Relaxed structures from a DFT study of an adlayer of iPr-dad on Si-terminated NiSi2(111)

They can include metastable forms and reference structures, such as a clean host or a free molecule. Learned potentials proposed many of the starting structures, and made any amorphous part.

A slab (C8H16N2Ni48Si96), relaxed in rev-vdW-DF2 with the first 72 atoms held:
170
Lattice="13.3188 0 0 -6.6594 11.5344 0 0 0 32.5" pbc="T T F"
Si 2.22 0 6
Si 8.879 0 6
Si -1.11 1.922 6
Si 5.549 1.922 6
Si 2.22 3.845 6
Si 8.879 3.845 6
Si -1.11 5.767 6
Si 5.55 5.767 6
Si -4.44 7.69 6
Si 2.22 7.69 6
Si -1.11 9.612 6
Si 5.55 9.612 6
Ni 4.44 0 6.785
Ni 11.099 0 6.785
Ni 1.11 1.922 6.785
Ni 7.769 1.922 6.785
Ni -2.22 3.845 6.785
Ni 4.44 3.845 6.785
Ni 1.11 5.767 6.785
Ni 7.769 5.767 6.785
Ni -2.22 7.69 6.785
Ni 4.44 7.69 6.785
Ni -5.549 9.612 6.785
Ni 1.11 9.612 6.785
Si 0 0 7.57
Si 6.659 0 7.57
Si 3.33 1.922 7.57
Si 9.989 1.922 7.57
Si 0 3.845 7.57
Si 6.659 3.845 7.57
Si -3.33 5.767 7.57
Si 3.33 5.767 7.57
Si 0 7.69 7.57
Si 6.659 7.69 7.57
Si -3.33 9.612 7.57
Si 3.33 9.612 7.57
Si 4.44 0 9.139
Si 11.099 0 9.139
Si 1.11 1.922 9.139
Si 7.769 1.922 9.139
Si -2.22 3.845 9.139
Si 4.44 3.845 9.139
Si 1.11 5.767 9.139
Si 7.769 5.767 9.139
Si -2.22 7.69 9.139
Si 4.44 7.69 9.139
Si -5.549 9.612 9.139
Si 1.11 9.612 9.139
Ni 0 0 9.924
Ni 6.659 0 9.924
Ni 3.33 1.922 9.924
Ni 9.989 1.922 9.924
Ni 0 3.845 9.924
Ni 6.659 3.845 9.924
Ni -3.33 5.767 9.924
Ni 3.33 5.767 9.924
Ni 0 7.69 9.924
Ni 6.659 7.69 9.924
Ni -3.33 9.612 9.924
Ni 3.33 9.612 9.924
Si 2.22 0 10.709
Si 8.879 0 10.709
Si -1.11 1.922 10.709
Si 5.549 1.922 10.709
Si 2.22 3.845 10.709
Si 8.879 3.845 10.709
Si -1.11 5.767 10.709
Si 5.55 5.767 10.709
Si -4.44 7.69 10.709
Si 2.22 7.69 10.709
Si -1.11 9.612 10.709
Si 5.55 9.612 10.709
Si 0.012 0.004 12.274
Si 6.662 0.01 12.282
Si 3.332 1.933 12.275
Si 9.994 1.928 12.283
Si 0.008 3.857 12.279
Si 6.659 3.856 12.277
Si -3.324 5.784 12.282
Si 3.331 5.781 12.275
Si 0.012 7.71 12.275
Si 6.663 7.703 12.282
Si -3.324 9.623 12.279
Si 3.335 9.624 12.279
Ni -1.096 1.919 13.044
Ni 8.876 3.855 13.049
Ni -1.096 5.792 13.042
Ni 2.228 0.009 13.072
Ni 8.882 0.003 13.068
Ni 5.546 1.932 13.066
Ni 2.226 3.854 13.068
Ni 5.546 5.778 13.066
Ni -4.436 7.705 13.065
Ni 2.228 7.7 13.073
Ni -1.11 9.619 13.074
Ni 5.55 9.626 13.074
Si 7.773 1.926 13.842
Si -2.211 3.853 13.788
Si 7.773 5.776 13.841
Si 4.443 0.005 13.862
Si 11.097 0.015 13.87
Si 1.11 1.925 13.857
Si 4.44 3.851 13.862
Si 1.11 5.776 13.857
Si -2.222 7.688 13.867
Si 4.442 7.698 13.861
Si -5.548 9.617 13.864
Si 1.11 9.619 13.865
Si -1.087 1.924 15.441
Si 5.559 1.932 15.446
Si 2.23 3.857 15.448
Si 8.891 3.856 15.449
Si -1.087 5.783 15.438
Si 5.559 5.779 15.446
Si 2.228 0.007 15.454
Si 8.882 0.008 15.473
Si -4.437 7.704 15.47
Si 2.227 7.707 15.455
Si -1.115 9.609 15.458
Si 5.546 9.635 15.457
Ni -2.178 3.853 16.039
Ni 7.781 1.933 16.134
Ni 7.781 5.779 16.133
Ni 4.448 0.005 16.174
Ni 11.09 0.033 16.171
Ni 1.129 1.932 16.169
Ni 4.455 3.856 16.174
Ni 1.128 5.78 16.169
Ni -2.23 7.673 16.167
Ni 4.447 7.705 16.173
Ni -5.553 9.635 16.173
Ni 1.104 9.611 16.175
Si -0.011 0.024 16.906
Si 6.674 0.023 16.895
Si 3.34 1.933 16.89
Si -0.023 3.854 16.9
Si 6.691 3.855 16.902
Si 3.339 5.779 16.889
Si -0.013 7.686 16.904
Si 6.673 7.689 16.894
Si -3.324 9.603 16.913
Si 3.334 9.642 16.915
Si 10.011 2.061 16.981
Si 10.011 5.651 16.981
H 8.907 0.475 18.743
N 9.971 2.26 18.722
N 9.972 5.446 18.722
H 8.916 7.236 18.741
C 9.355 1.147 19.501
C 10.724 3.174 19.47
C -2.595 4.532 19.471
C 9.361 6.563 19.5
H 11.213 0.017 19.648
H -2.096 7.685 19.647
H 7.483 2.217 19.77
H 7.483 5.501 19.769
H 11.399 2.724 20.208
H -1.92 4.981 20.209
C 10.375 0.325 20.291
C -2.935 7.381 20.29
C 8.227 1.684 20.38
C 8.23 6.032 20.379
H -3.417 8.29 20.678
H 3.23 10.952 20.68
H 7.724 0.859 20.907
H 7.73 6.859 20.905
H 8.623 2.385 21.131
H 8.622 5.33 21.131
H 10.773 0.88 21.153
H -2.54 6.825 21.153

A slab (C8H16N2Ni48Si96), relaxed in rev-vdW-DF2 with the first 72 atoms held:
170
Lattice="13.3188 0 0 -6.6594 11.5344 0 0 0 32.5" pbc="T T F"
Si 2.22 0 6
Si 8.879 0 6
Si -1.11 1.922 6
Si 5.549 1.922 6
Si 2.22 3.845 6
Si 8.879 3.845 6
Si -1.11 5.767 6
Si 5.55 5.767 6
Si -4.44 7.69 6
Si 2.22 7.69 6
Si -1.11 9.612 6
Si 5.55 9.612 6
Ni 4.44 0 6.785
Ni 11.099 0 6.785
Ni 1.11 1.922 6.785
Ni 7.769 1.922 6.785
Ni -2.22 3.845 6.785
Ni 4.44 3.845 6.785
Ni 1.11 5.767 6.785
Ni 7.769 5.767 6.785
Ni -2.22 7.69 6.785
Ni 4.44 7.69 6.785
Ni -5.549 9.612 6.785
Ni 1.11 9.612 6.785
Si 0 0 7.57
Si 6.659 0 7.57
Si 3.33 1.922 7.57
Si 9.989 1.922 7.57
Si 0 3.845 7.57
Si 6.659 3.845 7.57
Si -3.33 5.767 7.57
Si 3.33 5.767 7.57
Si 0 7.69 7.57
Si 6.659 7.69 7.57
Si -3.33 9.612 7.57
Si 3.33 9.612 7.57
Si 4.44 0 9.139
Si 11.099 0 9.139
Si 1.11 1.922 9.139
Si 7.769 1.922 9.139
Si -2.22 3.845 9.139
Si 4.44 3.845 9.139
Si 1.11 5.767 9.139
Si 7.769 5.767 9.139
Si -2.22 7.69 9.139
Si 4.44 7.69 9.139
Si -5.549 9.612 9.139
Si 1.11 9.612 9.139
Ni 0 0 9.924
Ni 6.659 0 9.924
Ni 3.33 1.922 9.924
Ni 9.989 1.922 9.924
Ni 0 3.845 9.924
Ni 6.659 3.845 9.924
Ni -3.33 5.767 9.924
Ni 3.33 5.767 9.924
Ni 0 7.69 9.924
Ni 6.659 7.69 9.924
Ni -3.33 9.612 9.924
Ni 3.33 9.612 9.924
Si 2.22 0 10.709
Si 8.879 0 10.709
Si -1.11 1.922 10.709
Si 5.549 1.922 10.709
Si 2.22 3.845 10.709
Si 8.879 3.845 10.709
Si -1.11 5.767 10.709
Si 5.55 5.767 10.709
Si -4.44 7.69 10.709
Si 2.22 7.69 10.709
Si -1.11 9.612 10.709
Si 5.55 9.612 10.709
Si 0.012 0.004 12.274
Si 6.662 0.01 12.282
Si 3.332 1.932 12.275
Si 9.994 1.928 12.283
Si 0.008 3.857 12.279
Si 6.659 3.856 12.277
Si -3.324 5.784 12.282
Si 3.331 5.781 12.275
Si 0.011 7.71 12.275
Si 6.663 7.703 12.282
Si -3.324 9.623 12.279
Si 3.335 9.624 12.279
Ni -1.096 1.919 13.044
Ni 8.876 3.855 13.049
Ni -1.096 5.792 13.043
Ni 2.228 0.009 13.072
Ni 8.882 0.003 13.068
Ni 5.546 1.932 13.066
Ni 2.226 3.854 13.068
Ni 5.546 5.778 13.066
Ni -4.436 7.705 13.065
Ni 2.228 7.7 13.073
Ni -1.11 9.619 13.074
Ni 5.55 9.626 13.073
Si 7.773 1.926 13.842
Si -2.211 3.853 13.789
Si 7.773 5.776 13.841
Si 4.443 0.005 13.862
Si 11.097 0.015 13.869
Si 1.11 1.925 13.857
Si 4.44 3.851 13.862
Si 1.109 5.776 13.857
Si -2.222 7.688 13.867
Si 4.442 7.698 13.861
Si -5.548 9.617 13.864
Si 1.11 9.619 13.865
Si -1.087 1.924 15.441
Si 5.558 1.932 15.446
Si 2.229 3.857 15.449
Si 8.891 3.856 15.449
Si -1.088 5.783 15.438
Si 5.558 5.779 15.446
Si 2.228 0.007 15.454
Si 8.882 0.008 15.473
Si -4.438 7.704 15.47
Si 2.227 7.706 15.455
Si -1.116 9.609 15.458
Si 5.545 9.635 15.457
Ni -2.178 3.853 16.041
Ni 7.78 1.933 16.134
Ni 7.78 5.779 16.133
Ni 4.447 0.005 16.174
Ni 11.089 0.034 16.17
Ni 1.129 1.932 16.169
Ni 4.455 3.856 16.174
Ni 1.128 5.779 16.169
Ni -2.231 7.673 16.167
Ni 4.447 7.705 16.173
Ni -5.554 9.635 16.172
Ni 1.103 9.611 16.175
Si -0.011 0.023 16.905
Si 6.674 0.023 16.895
Si 3.339 1.933 16.89
Si -0.023 3.854 16.901
Si 6.691 3.855 16.902
Si 3.338 5.779 16.889
Si -0.013 7.686 16.903
Si 6.672 7.689 16.894
Si -3.324 9.603 16.913
Si 3.334 9.642 16.915
Si 10.011 2.061 16.981
Si 10.011 5.651 16.981
H 8.917 0.464 18.737
N 9.968 2.257 18.723
N 9.966 5.449 18.723
H 8.919 7.244 18.734
C 9.36 1.136 19.497
C 10.712 3.174 19.475
C -2.609 4.532 19.475
C 9.358 6.571 19.496
H 11.227 0.021 19.64
H -2.091 7.682 19.643
H 7.479 2.189 19.77
H 7.473 5.523 19.763
H 11.382 2.727 20.22
H -1.94 4.981 20.22
C 10.386 0.319 20.284
C -2.935 7.387 20.284
C 8.228 1.66 20.378
C 8.222 6.05 20.374
H -3.412 8.302 20.666
H 3.249 10.94 20.668
H 7.732 0.829 20.901
H 7.727 6.883 20.895
H 10.78 0.872 21.149
H 8.618 2.361 21.133
H 8.608 5.348 21.129
H -2.546 6.833 21.152

A slab (C8H16N2Ni48Si96), relaxed in rev-vdW-DF2 with the first 72 atoms held:
170
Lattice="13.3188 0 0 -6.6594 11.5344 0 0 0 32.5" pbc="T T F"
Si 2.22 0 6
Si 8.879 0 6
Si -1.11 1.922 6
Si 5.549 1.922 6
Si 2.22 3.845 6
Si 8.879 3.845 6
Si -1.11 5.767 6
Si 5.55 5.767 6
Si -4.44 7.69 6
Si 2.22 7.69 6
Si -1.11 9.612 6
Si 5.55 9.612 6
Ni 4.44 0 6.785
Ni 11.099 0 6.785
Ni 1.11 1.922 6.785
Ni 7.769 1.922 6.785
Ni -2.22 3.845 6.785
Ni 4.44 3.845 6.785
Ni 1.11 5.767 6.785
Ni 7.769 5.767 6.785
Ni -2.22 7.69 6.785
Ni 4.44 7.69 6.785
Ni -5.549 9.612 6.785
Ni 1.11 9.612 6.785
Si 0 0 7.57
Si 6.659 0 7.57
Si 3.33 1.922 7.57
Si 9.989 1.922 7.57
Si 0 3.845 7.57
Si 6.659 3.845 7.57
Si -3.33 5.767 7.57
Si 3.33 5.767 7.57
Si 0 7.69 7.57
Si 6.659 7.69 7.57
Si -3.33 9.612 7.57
Si 3.33 9.612 7.57
Si 4.44 0 9.139
Si 11.099 0 9.139
Si 1.11 1.922 9.139
Si 7.769 1.922 9.139
Si -2.22 3.845 9.139
Si 4.44 3.845 9.139
Si 1.11 5.767 9.139
Si 7.769 5.767 9.139
Si -2.22 7.69 9.139
Si 4.44 7.69 9.139
Si -5.549 9.612 9.139
Si 1.11 9.612 9.139
Ni 0 0 9.924
Ni 6.659 0 9.924
Ni 3.33 1.922 9.924
Ni 9.989 1.922 9.924
Ni 0 3.845 9.924
Ni 6.659 3.845 9.924
Ni -3.33 5.767 9.924
Ni 3.33 5.767 9.924
Ni 0 7.69 9.924
Ni 6.659 7.69 9.924
Ni -3.33 9.612 9.924
Ni 3.33 9.612 9.924
Si 2.22 0 10.709
Si 8.879 0 10.709
Si -1.11 1.922 10.709
Si 5.549 1.922 10.709
Si 2.22 3.845 10.709
Si 8.879 3.845 10.709
Si -1.11 5.767 10.709
Si 5.55 5.767 10.709
Si -4.44 7.69 10.709
Si 2.22 7.69 10.709
Si -1.11 9.612 10.709
Si 5.55 9.612 10.709
Si 0.007 0.006 12.285
Si 6.66 0.012 12.273
Si 3.34 1.934 12.28
Si 9.994 1.933 12.283
Si 0.007 3.859 12.285
Si 6.66 3.856 12.273
Si -3.326 5.781 12.28
Si 3.341 5.785 12.276
Si 0.009 7.701 12.275
Si 6.666 7.7 12.275
Si -3.318 9.617 12.276
Si 3.332 9.619 12.281
Ni 2.234 3.866 13.049
Ni 2.234 -0.001 13.051
Ni 8.872 0.009 13.06
Ni -1.104 1.932 13.068
Ni 5.558 1.932 13.072
Ni 8.873 3.856 13.058
Ni -1.104 5.785 13.057
Ni 5.56 5.778 13.068
Ni -4.439 7.703 13.075
Ni 2.221 7.696 13.077
Ni -1.099 9.62 13.067
Ni 5.554 9.612 13.059
Si 11.099 0.002 13.833
Si 1.122 1.931 13.803
Si -2.219 3.855 13.832
Si 4.444 0.001 13.855
Si 7.77 1.928 13.866
Si 4.443 3.855 13.855
Si 1.108 5.766 13.867
Si 7.773 5.774 13.86
Si -2.217 7.695 13.859
Si 4.442 7.695 13.861
Si -5.552 9.627 13.869
Si 1.115 9.617 13.861
Si 2.248 0.004 15.449
Si 8.875 0.014 15.44
Si 2.247 3.857 15.446
Si 8.874 3.85 15.439
Si 5.557 5.786 15.447
Si -1.101 9.615 15.446
Si -1.098 1.933 15.488
Si 5.548 1.934 15.455
Si -1.114 5.781 15.458
Si -4.445 7.717 15.458
Si 2.213 7.681 15.459
Si 5.545 9.618 15.46
Ni 11.088 0.009 16.111
Ni 1.15 1.931 16.054
Ni 11.088 3.856 16.11
Ni 4.462 0.002 16.163
Ni 7.771 1.932 16.181
Ni 4.461 3.864 16.164
Ni 1.097 5.747 16.177
Ni 7.775 5.786 16.171
Ni -2.225 7.71 16.167
Ni 4.432 7.69 16.171
Ni -5.561 9.648 16.179
Ni 1.117 9.612 16.172
Si 6.67 0.005 16.89
Si 3.321 1.931 16.913
Si 10.022 1.933 16.931
Si 6.669 3.86 16.89
Si -3.32 5.763 16.887
Si 3.323 5.766 16.903
Si -0.002 7.685 16.905
Si 6.657 7.714 16.908
Si -3.334 9.631 16.905
Si 3.342 9.637 16.889
Si 0.006 0.079 16.958
Si 0.006 3.787 16.96
N -0.079 0.326 18.701
N -0.089 3.538 18.703
H -5.618 10.139 18.946
H 1.006 5.275 18.952
C 12.385 1.248 19.31
C -0.939 2.609 19.309
H -1.391 5.856 19.375
H 5.318 9.534 19.414
C 0.396 4.625 19.603
C -6.226 10.787 19.601
H 11.612 0.809 19.955
H -1.715 3.043 19.954
H 2.158 0.436 20.188
H 2.124 3.468 20.23
C -0.732 5.486 20.176
C 5.986 9.918 20.201
C 1.305 4.045 20.684
H -0.3 6.358 20.691
H 6.436 9.056 20.715
C -5.305 11.388 20.662
H -1.344 4.941 20.91
H 5.38 10.462 20.94
H 0.797 0.521 21.337
H 1.739 4.855 21.288
H -4.85 10.589 21.266
H 0.744 3.377 21.357

A slab (C8H16N2Ni48Si96), relaxed in rev-vdW-DF2 with the first 72 atoms held:
170
Lattice="13.3188 0 0 -6.6594 11.5344 0 0 0 32.5" pbc="T T F"
Si 2.22 0 6
Si 8.879 0 6
Si -1.11 1.922 6
Si 5.549 1.922 6
Si 2.22 3.845 6
Si 8.879 3.845 6
Si -1.11 5.767 6
Si 5.55 5.767 6
Si -4.44 7.69 6
Si 2.22 7.69 6
Si -1.11 9.612 6
Si 5.55 9.612 6
Ni 4.44 0 6.785
Ni 11.099 0 6.785
Ni 1.11 1.922 6.785
Ni 7.769 1.922 6.785
Ni -2.22 3.845 6.785
Ni 4.44 3.845 6.785
Ni 1.11 5.767 6.785
Ni 7.769 5.767 6.785
Ni -2.22 7.69 6.785
Ni 4.44 7.69 6.785
Ni -5.549 9.612 6.785
Ni 1.11 9.612 6.785
Si 0 0 7.57
Si 6.659 0 7.57
Si 3.33 1.922 7.57
Si 9.989 1.922 7.57
Si 0 3.845 7.57
Si 6.659 3.845 7.57
Si -3.33 5.767 7.57
Si 3.33 5.767 7.57
Si 0 7.69 7.57
Si 6.659 7.69 7.57
Si -3.33 9.612 7.57
Si 3.33 9.612 7.57
Si 4.44 0 9.139
Si 11.099 0 9.139
Si 1.11 1.922 9.139
Si 7.769 1.922 9.139
Si -2.22 3.845 9.139
Si 4.44 3.845 9.139
Si 1.11 5.767 9.139
Si 7.769 5.767 9.139
Si -2.22 7.69 9.139
Si 4.44 7.69 9.139
Si -5.549 9.612 9.139
Si 1.11 9.612 9.139
Ni 0 0 9.924
Ni 6.659 0 9.924
Ni 3.33 1.922 9.924
Ni 9.989 1.922 9.924
Ni 0 3.845 9.924
Ni 6.659 3.845 9.924
Ni -3.33 5.767 9.924
Ni 3.33 5.767 9.924
Ni 0 7.69 9.924
Ni 6.659 7.69 9.924
Ni -3.33 9.612 9.924
Ni 3.33 9.612 9.924
Si 2.22 0 10.709
Si 8.879 0 10.709
Si -1.11 1.922 10.709
Si 5.549 1.922 10.709
Si 2.22 3.845 10.709
Si 8.879 3.845 10.709
Si -1.11 5.767 10.709
Si 5.55 5.767 10.709
Si -4.44 7.69 10.709
Si 2.22 7.69 10.709
Si -1.11 9.612 10.709
Si 5.55 9.612 10.709
Si 0.008 0.006 12.285
Si 6.661 0.011 12.273
Si 3.341 1.934 12.28
Si 9.994 1.933 12.283
Si 0.008 3.859 12.285
Si 6.661 3.855 12.273
Si -3.326 5.781 12.28
Si 3.341 5.785 12.276
Si 0.009 7.701 12.275
Si 6.667 7.7 12.275
Si -3.318 9.617 12.276
Si 3.333 9.619 12.281
Ni 2.234 3.865 13.049
Ni 2.234 -0.001 13.05
Ni 8.873 0.008 13.06
Ni -1.103 1.931 13.068
Ni 5.559 1.931 13.072
Ni 8.873 3.855 13.059
Ni -1.104 5.784 13.057
Ni 5.56 5.778 13.068
Ni -4.438 7.703 13.075
Ni 2.221 7.695 13.076
Ni -1.098 9.619 13.067
Ni 5.555 9.612 13.059
Si 11.1 0.001 13.833
Si 1.122 1.93 13.802
Si -2.218 3.855 13.832
Si 4.445 0.001 13.854
Si 7.771 1.928 13.866
Si 4.444 3.854 13.855
Si 1.109 5.765 13.867
Si 7.774 5.773 13.86
Si -2.216 7.694 13.859
Si 4.442 7.695 13.86
Si -5.552 9.626 13.869
Si 1.115 9.617 13.861
Si 2.249 0.002 15.448
Si 8.875 0.014 15.44
Si 8.876 3.849 15.44
Si 2.247 3.857 15.447
Si 5.558 5.785 15.447
Si -1.1 9.614 15.446
Si -1.097 1.932 15.488
Si 5.548 1.933 15.455
Si -1.114 5.781 15.457
Si -4.444 7.716 15.458
Si 2.214 7.68 15.458
Si 5.546 9.618 15.46
Ni 11.089 0.009 16.112
Ni 1.151 1.929 16.053
Ni 11.089 3.856 16.11
Ni 4.463 0.001 16.163
Ni 7.772 1.932 16.181
Ni 4.462 3.864 16.164
Ni 1.098 5.747 16.176
Ni 7.776 5.785 16.171
Ni -2.225 7.709 16.168
Ni 4.433 7.689 16.17
Ni -5.56 9.647 16.178
Ni 1.117 9.611 16.171
Si 6.671 0.004 16.89
Si 3.322 1.93 16.912
Si 10.022 1.932 16.932
Si 6.67 3.859 16.89
Si -3.319 5.763 16.887
Si 3.324 5.766 16.902
Si -0.001 7.684 16.906
Si 6.658 7.713 16.908
Si -3.334 9.63 16.905
Si 3.342 9.636 16.888
Si 0.008 0.078 16.959
Si 0.007 3.786 16.958
N -0.079 0.317 18.703
N -0.077 3.532 18.701
H 1.029 5.264 18.944
H -5.642 10.113 18.938
C 12.394 1.245 19.315
C -0.926 2.606 19.312
H -1.359 5.85 19.409
H 5.287 9.543 19.412
C 0.426 4.612 19.6
C 7.081 10.768 19.597
H 11.624 0.81 19.965
H -1.697 3.042 19.962
H 2.167 0.387 20.184
H 2.162 3.445 20.191
C -0.688 5.473 20.197
C 5.964 9.912 20.198
C 1.351 4.021 20.662
H -0.245 6.34 20.709
H 6.405 9.04 20.704
C -5.305 11.351 20.657
H -1.29 4.926 20.939
H 5.37 10.46 20.945
H 0.81 0.49 21.337
H 0.8 3.35 21.338
H 1.798 4.825 21.265
H -4.861 10.542 21.257

A slab (C8H16N2Ni48Si96), relaxed in rev-vdW-DF2 with the first 72 atoms held:
170
Lattice="13.3188 0 0 -6.6594 11.5344 0 0 0 32.5" pbc="T T F"
Si 2.22 0 6
Si 8.879 0 6
Si -1.11 1.922 6
Si 5.549 1.922 6
Si 2.22 3.845 6
Si 8.879 3.845 6
Si -1.11 5.767 6
Si 5.55 5.767 6
Si -4.44 7.69 6
Si 2.22 7.69 6
Si -1.11 9.612 6
Si 5.55 9.612 6
Ni 4.44 0 6.785
Ni 11.099 0 6.785
Ni 1.11 1.922 6.785
Ni 7.769 1.922 6.785
Ni -2.22 3.845 6.785
Ni 4.44 3.845 6.785
Ni 1.11 5.767 6.785
Ni 7.769 5.767 6.785
Ni -2.22 7.69 6.785
Ni 4.44 7.69 6.785
Ni -5.549 9.612 6.785
Ni 1.11 9.612 6.785
Si 0 0 7.57
Si 6.659 0 7.57
Si 3.33 1.922 7.57
Si 9.989 1.922 7.57
Si 0 3.845 7.57
Si 6.659 3.845 7.57
Si -3.33 5.767 7.57
Si 3.33 5.767 7.57
Si 0 7.69 7.57
Si 6.659 7.69 7.57
Si -3.33 9.612 7.57
Si 3.33 9.612 7.57
Si 4.44 0 9.139
Si 11.099 0 9.139
Si 1.11 1.922 9.139
Si 7.769 1.922 9.139
Si -2.22 3.845 9.139
Si 4.44 3.845 9.139
Si 1.11 5.767 9.139
Si 7.769 5.767 9.139
Si -2.22 7.69 9.139
Si 4.44 7.69 9.139
Si -5.549 9.612 9.139
Si 1.11 9.612 9.139
Ni 0 0 9.924
Ni 6.659 0 9.924
Ni 3.33 1.922 9.924
Ni 9.989 1.922 9.924
Ni 0 3.845 9.924
Ni 6.659 3.845 9.924
Ni -3.33 5.767 9.924
Ni 3.33 5.767 9.924
Ni 0 7.69 9.924
Ni 6.659 7.69 9.924
Ni -3.33 9.612 9.924
Ni 3.33 9.612 9.924
Si 2.22 0 10.709
Si 8.879 0 10.709
Si -1.11 1.922 10.709
Si 5.549 1.922 10.709
Si 2.22 3.845 10.709
Si 8.879 3.845 10.709
Si -1.11 5.767 10.709
Si 5.55 5.767 10.709
Si -4.44 7.69 10.709
Si 2.22 7.69 10.709
Si -1.11 9.612 10.709
Si 5.55 9.612 10.709
Si 0.007 0.013 12.281
Si 6.669 0.006 12.275
Si 3.334 1.929 12.284
Si 9.998 1.933 12.277
Si 0.003 3.857 12.278
Si 6.666 3.854 12.28
Si -3.328 5.78 12.274
Si 3.334 5.78 12.284
Si 0.002 7.703 12.282
Si 6.669 7.707 12.274
Si -3.325 9.626 12.279
Si 3.334 9.623 12.277
Ni 5.56 1.919 13.049
Ni 5.561 5.787 13.044
Ni 2.224 0.005 13.069
Ni 8.888 0.011 13.068
Ni -1.103 1.934 13.074
Ni 2.216 3.852 13.053
Ni 8.888 3.853 13.065
Ni -1.114 5.778 13.063
Ni -4.434 7.701 13.069
Ni 2.221 7.703 13.063
Ni -1.112 9.629 13.074
Ni 5.551 9.621 13.064
Si 4.445 3.849 13.801
Si 1.114 5.771 13.841
Si 4.436 0.018 13.884
Si 11.105 0.007 13.854
Si 1.125 1.927 13.875
Si 7.766 1.926 13.858
Si -2.217 3.851 13.862
Si 7.769 5.774 13.854
Si -2.218 7.698 13.856
Si 4.438 7.69 13.853
Si -5.548 9.623 13.859
Si 1.11 9.619 13.859
Si 8.887 0.01 15.448
Si 8.895 3.855 15.444
Si -1.102 5.779 15.443
Si 5.566 5.781 15.441
Si -4.437 7.703 15.449
Si 5.543 9.611 15.441
Si 2.229 0.013 15.478
Si -1.084 1.94 15.453
Si 5.554 1.926 15.455
Si 2.234 3.846 15.468
Si 2.218 7.706 15.464
Si -1.118 9.639 15.457
Ni 4.471 3.854 16.055
Ni 1.116 5.779 16.131
Ni 4.431 7.686 16.145
Ni 4.427 0.036 16.195
Ni 11.106 0.011 16.162
Ni 1.144 1.934 16.187
Ni 7.784 1.934 16.167
Ni -2.199 3.856 16.174
Ni 7.787 5.777 16.163
Ni -2.216 7.704 16.165
Ni 1.104 9.637 16.166
Ni 7.76 9.611 16.163
Si 0.003 0.013 16.865
Si 6.656 0.024 16.896
Si 9.998 1.935 16.886
Si 0.036 3.858 16.917
Si 6.642 3.856 16.89
Si -3.321 5.778 16.886
Si 0.009 7.691 16.89
Si 6.644 7.687 16.9
Si -3.33 9.631 16.903
Si 3.335 9.608 16.903
Si 3.34 5.68 16.951
Si 3.378 2.07 17.121
N 3.347 5.525 18.697
H 2.2 7.258 18.738
H -4.604 11.473 18.783
N 3.547 2.361 18.868
H -2.107 11.24 19.305
C 4.369 3.369 19.409
C 4.258 4.719 19.387
H 1.127 1.275 19.523
C 2.694 6.607 19.485
H 4.501 7.822 19.614
C 1.97 0.585 19.67
H 0.876 5.455 19.78
C 3.262 1.339 19.935
H 5.186 2.998 20.044
H 4.997 5.25 20.001
C 4.433 0.38 20.164
H 5.383 0.913 20.312
C 3.684 7.474 20.264
C 1.612 6.009 20.382
H -4.914 11.464 20.525
H 3.162 8.358 20.659
H 3.11 1.933 20.853
H 1.088 6.802 20.937
H 2.058 5.314 21.11
H 4.116 6.935 21.122
H -2.413 11.304 21.06
